Relaxed structures from a DFT study of CH3CHCH adsorbed on Si-terminated hexagonal MoSi2(10-11)

They can include metastable forms and reference structures, such as a clean host or a free molecule. Learned potentials proposed many of the starting structures, and made any amorphous part.

A slab (C3H5Mo18Si42), relaxed in rev-vdW-DF2 with the first 27 atoms held:
68
Lattice="10.3614 0 0 -1.1248 10.3002 0 0 0 22.5" pbc="T T F"
Si 4.466 0.665 6
Si 9.451 2.389 6.018
Si 7.545 4.098 6
Si 2.169 5.822 6.018
Si 0.262 7.532 6
Si 5.248 9.255 6.018
Si 1.502 1.751 6.596
Si 4.58 5.184 6.596
Si 7.659 8.617 6.596
Si 7.383 1.099 7.139
Mo 5.476 2.832 7.148
Si 0.1 4.532 7.139
Mo 8.555 6.265 7.148
Si 3.179 7.965 7.139
Mo 1.273 9.699 7.148
Mo 9.818 0.487 7.717
Mo 2.536 3.92 7.717
Mo 5.614 7.354 7.717
Si 3.408 1.566 8.296
Mo 8.417 3.292 8.287
Si 6.487 4.999 8.296
Mo 1.134 6.726 8.287
Si -0.796 8.433 8.296
Mo 4.213 10.159 8.287
Si 0.491 2.657 8.839
Si 3.57 6.09 8.839
Si 6.649 9.524 8.839
Si 1.387 0.372 9.371
Si 6.373 2.111 9.419
Si 4.472 3.804 9.37
Si 9.442 5.539 9.441
Si 7.555 7.233 9.396
Si 2.152 8.969 9.424
Si 8.772 1.477 10.073
Si 1.481 4.91 10.061
Si 4.548 8.344 10.064
Mo 2.344 2.559 10.48
Mo 5.443 5.992 10.498
Mo 8.497 9.421 10.48
Si 4.264 0.825 10.571
Si 7.35 4.278 10.615
Si 0.064 7.698 10.606
Mo 6.694 0.206 11.159
Mo 9.789 3.612 11.151
Mo 2.508 7.052 11.154
Mo 5.244 3.035 11.605
Mo 1.062 9.924 11.606
Mo 8.37 6.512 11.712
Si 0.319 1.28 11.842
Si 3.33 4.69 11.831
Si 6.432 8.161 11.764
Si 7.664 2.373 12.206
Si 0.432 5.801 12.22
Si 3.455 9.28 12.236
Si 8.757 0.027 12.826
Si 3.216 1.726 12.823
Si 4.499 6.942 12.834
Si 9.411 8.693 12.804
Si 1.468 3.434 12.854
Si 5.878 5.035 12.922
C 7.543 5.461 13.67
H 8.167 4.582 13.883
C 7.921 6.64 14.31
H 7.195 7.453 14.396
H -0.538 5.933 15.077
C 9.032 6.657 15.324
H 9.488 7.651 15.443
H 8.608 6.373 16.304

A slab (C3H5Mo18Si42), relaxed in rev-vdW-DF2 with the first 27 atoms held:
68
Lattice="10.3614 0 0 -1.1248 10.3002 0 0 0 22.5" pbc="T T F"
Si 4.466 0.665 6
Si 9.451 2.389 6.018
Si 7.545 4.098 6
Si 2.169 5.822 6.018
Si 0.262 7.532 6
Si 5.248 9.255 6.018
Si 1.502 1.751 6.596
Si 4.58 5.184 6.596
Si 7.659 8.617 6.596
Si 7.383 1.099 7.139
Mo 5.476 2.832 7.148
Si 0.1 4.532 7.139
Mo 8.555 6.265 7.148
Si 3.179 7.965 7.139
Mo 1.273 9.699 7.148
Mo 9.818 0.487 7.717
Mo 2.536 3.92 7.717
Mo 5.614 7.354 7.717
Si 3.408 1.566 8.296
Mo 8.417 3.292 8.287
Si 6.487 4.999 8.296
Mo 1.134 6.726 8.287
Si -0.796 8.433 8.296
Mo 4.213 10.159 8.287
Si 0.491 2.657 8.839
Si 3.57 6.09 8.839
Si 6.649 9.524 8.839
Si 1.373 0.37 9.364
Si 6.354 2.105 9.421
Si 4.466 3.801 9.372
Si 9.443 5.54 9.425
Si 7.548 7.241 9.367
Si 2.152 8.979 9.438
Si 8.77 1.484 10.077
Si 1.486 4.905 10.078
Si 4.57 8.344 10.074
Mo 2.341 2.538 10.507
Mo 5.417 5.99 10.472
Mo 8.508 9.428 10.477
Si 7.356 4.279 10.581
Si 0.073 7.717 10.58
Si 4.267 0.791 10.662
Mo 6.725 0.212 11.131
Mo 9.784 3.646 11.175
Mo 2.502 7.053 11.172
Mo 5.262 3.064 11.609
Mo 8.329 6.499 11.606
Mo 1.016 9.92 11.634
Si 0.287 1.292 11.844
Si 3.385 4.716 11.831
Si 6.449 8.158 11.84
Si 7.668 2.407 12.212
Si 0.382 5.882 12.227
Si 3.473 9.184 12.343
Si 8.765 0.013 12.821
Si 1.427 3.477 12.823
Si 6.321 5.166 12.82
Si 4.585 6.851 12.819
Si 9.343 8.59 12.841
Si 3.308 1.989 12.909
C 2.999 0.301 13.661
C 3.091 9.789 14.116
H 2.182 0.334 14.397
H 5.677 1.054 14.52
H 2.717 8.872 14.61
C 5.249 0.163 15.006
H 4.949 9.773 15.246
H 4.787 0.487 15.954

A slab (C3H5Mo18Si42), relaxed in rev-vdW-DF2 with the first 27 atoms held:
68
Lattice="10.3614 0 0 -1.1248 10.3002 0 0 0 22.5" pbc="T T F"
Si 4.466 0.665 6
Si 9.451 2.389 6.018
Si 7.545 4.098 6
Si 2.169 5.822 6.018
Si 0.262 7.532 6
Si 5.248 9.255 6.018
Si 1.502 1.751 6.596
Si 4.58 5.184 6.596
Si 7.659 8.617 6.596
Si 7.383 1.099 7.139
Mo 5.476 2.832 7.148
Si 0.1 4.532 7.139
Mo 8.555 6.265 7.148
Si 3.179 7.965 7.139
Mo 1.273 9.699 7.148
Mo 9.818 0.487 7.717
Mo 2.536 3.92 7.717
Mo 5.614 7.354 7.717
Si 3.408 1.566 8.296
Mo 8.417 3.292 8.287
Si 6.487 4.999 8.296
Mo 1.134 6.726 8.287
Si -0.796 8.433 8.296
Mo 4.213 10.159 8.287
Si 0.491 2.657 8.839
Si 3.57 6.09 8.839
Si 6.649 9.524 8.839
Si 1.395 0.37 9.376
Si 6.359 2.101 9.436
Si 4.473 3.796 9.398
Si 9.44 5.54 9.421
Si 7.547 7.237 9.37
Si 2.168 8.974 9.42
Si 8.769 1.471 10.046
Si 1.476 4.909 10.07
Si 4.567 8.338 10.073
Mo 2.365 2.556 10.502
Mo 5.421 5.982 10.48
Mo 8.503 9.424 10.483
Si 4.273 0.841 10.622
Si 7.339 4.273 10.601
Si 0.066 7.692 10.572
Mo 6.715 0.166 11.139
Mo 9.775 3.626 11.133
Mo 2.493 7.06 11.168
Mo 8.342 6.49 11.606
Mo 1.05 9.9 11.618
Mo 5.31 3.065 11.713
Si 0.257 1.264 11.841
Si 3.371 4.71 11.789
Si 6.484 8.144 11.829
Si 7.724 2.376 12.183
Si 0.367 5.842 12.234
Si 3.465 9.235 12.211
Si 1.347 3.496 12.813
Si 6.326 5.237 12.828
Si 4.543 6.878 12.823
Si 9.376 8.585 12.822
Si 8.768 0.01 12.853
Si 2.783 1.625 12.926
H 5.696 0.911 13.832
C 4.224 2.459 13.821
C 5.452 1.928 14.157
H 3.939 3.374 14.355
H 7.389 2.317 15.07
C 6.316 2.489 15.245
H 6.149 3.566 15.386
H 6.061 1.974 16.189

A slab (C3H5Mo18Si42), relaxed in rev-vdW-DF2 with the first 27 atoms held:
68
Lattice="10.3614 0 0 -1.1248 10.3002 0 0 0 22.5" pbc="T T F"
Si 4.466 0.665 6
Si 9.451 2.389 6.018
Si 7.545 4.098 6
Si 2.169 5.822 6.018
Si 0.262 7.532 6
Si 5.248 9.255 6.018
Si 1.502 1.751 6.596
Si 4.58 5.184 6.596
Si 7.659 8.617 6.596
Si 7.383 1.099 7.139
Mo 5.476 2.832 7.148
Si 0.1 4.532 7.139
Mo 8.555 6.265 7.148
Si 3.179 7.965 7.139
Mo 1.273 9.699 7.148
Mo 9.818 0.487 7.717
Mo 2.536 3.92 7.717
Mo 5.614 7.354 7.717
Si 3.408 1.566 8.296
Mo 8.417 3.292 8.287
Si 6.487 4.999 8.296
Mo 1.134 6.726 8.287
Si -0.796 8.433 8.296
Mo 4.213 10.159 8.287
Si 0.491 2.657 8.839
Si 3.57 6.09 8.839
Si 6.649 9.524 8.839
Si 1.392 0.367 9.352
Si 6.362 2.116 9.407
Si 4.467 3.807 9.37
Si 9.445 5.549 9.434
Si 7.548 7.241 9.372
Si 2.152 8.952 9.437
Si 8.768 1.49 10.065
Si 1.485 4.913 10.079
Si 4.566 8.369 10.185
Mo 2.346 2.544 10.468
Mo 5.416 5.997 10.48
Mo 8.492 9.432 10.485
Si 4.271 0.789 10.618
Si 7.352 4.276 10.576
Si 0.076 7.712 10.59
Mo 6.733 0.272 11.088
Mo 9.789 3.646 11.165
Mo 2.529 7.029 11.232
Mo 5.269 3.026 11.595
Mo 8.321 6.492 11.608
Mo 1.009 9.932 11.58
Si 0.318 1.311 11.792
Si 3.36 4.632 11.823
Si 6.489 8.203 11.931
Si 7.682 2.412 12.213
Si 0.379 5.857 12.239
Si 3.282 9.249 12.345
Si 8.828 0.103 12.813
Si 3.186 1.704 12.814
Si 1.47 3.431 12.845
Si 6.313 5.093 12.798
Si 4.5 6.693 12.843
Si 9.379 8.594 12.839
C 5.435 8.194 13.583
C 4.42 9.293 13.901
H 4.886 10.288 13.999
H 6.074 7.906 14.433
H 3.06 8.05 15.094
C 3.629 8.992 15.18
H 2.915 9.799 15.401
H 4.315 8.892 16.038

A slab (C3H5Mo18Si42), relaxed in rev-vdW-DF2 with the first 27 atoms held:
68
Lattice="10.3614 0 0 -1.1248 10.3002 0 0 0 22.5" pbc="T T F"
Si 4.466 0.665 6
Si 9.451 2.389 6.018
Si 7.545 4.098 6
Si 2.169 5.822 6.018
Si 0.262 7.532 6
Si 5.248 9.255 6.018
Si 1.502 1.751 6.596
Si 4.58 5.184 6.596
Si 7.659 8.617 6.596
Si 7.383 1.099 7.139
Mo 5.476 2.832 7.148
Si 0.1 4.532 7.139
Mo 8.555 6.265 7.148
Si 3.179 7.965 7.139
Mo 1.273 9.699 7.148
Mo 9.818 0.487 7.717
Mo 2.536 3.92 7.717
Mo 5.614 7.354 7.717
Si 3.408 1.566 8.296
Mo 8.417 3.292 8.287
Si 6.487 4.999 8.296
Mo 1.134 6.726 8.287
Si -0.796 8.433 8.296
Mo 4.213 10.159 8.287
Si 0.491 2.657 8.839
Si 3.57 6.09 8.839
Si 6.649 9.524 8.839
Si 1.39 0.374 9.367
Si 6.354 2.111 9.436
Si 4.452 3.804 9.365
Si 9.433 5.539 9.421
Si 7.545 7.235 9.372
Si 2.16 8.975 9.424
Si 8.773 1.478 10.076
Si 1.486 4.919 10.078
Si 4.564 8.338 10.077
Mo 2.349 2.562 10.477
Mo 5.421 5.971 10.507
Mo 8.497 9.423 10.47
Si 4.276 0.851 10.58
Si 0.072 7.712 10.581
Si 7.346 4.226 10.659
Mo 9.803 3.646 11.128
Mo 6.706 0.184 11.176
Mo 2.498 7.081 11.171
Mo 5.225 3.049 11.632
Mo 8.342 6.499 11.61
Mo 1.046 9.932 11.606
Si 0.293 1.294 11.843
Si 3.37 4.725 11.843
Si 6.462 8.148 11.828
Si 0.384 5.839 12.218
Si 3.459 9.312 12.227
Si 7.663 2.31 12.338
Si 3.187 1.723 12.841
Si 1.487 3.451 12.82
Si 4.494 6.91 12.821
Si 9.403 8.601 12.819
Si 7.669 10.281 12.813
Si 6.387 5.443 12.915
C 6.129 3.741 13.645
C 7.393 3.001 14.102
H 5.311 3.7 14.379
H 8.214 3.668 14.415
H 6.358 1.226 14.829
C 7.112 1.954 15.171
H 8.025 1.402 15.442
H 6.724 2.438 16.083
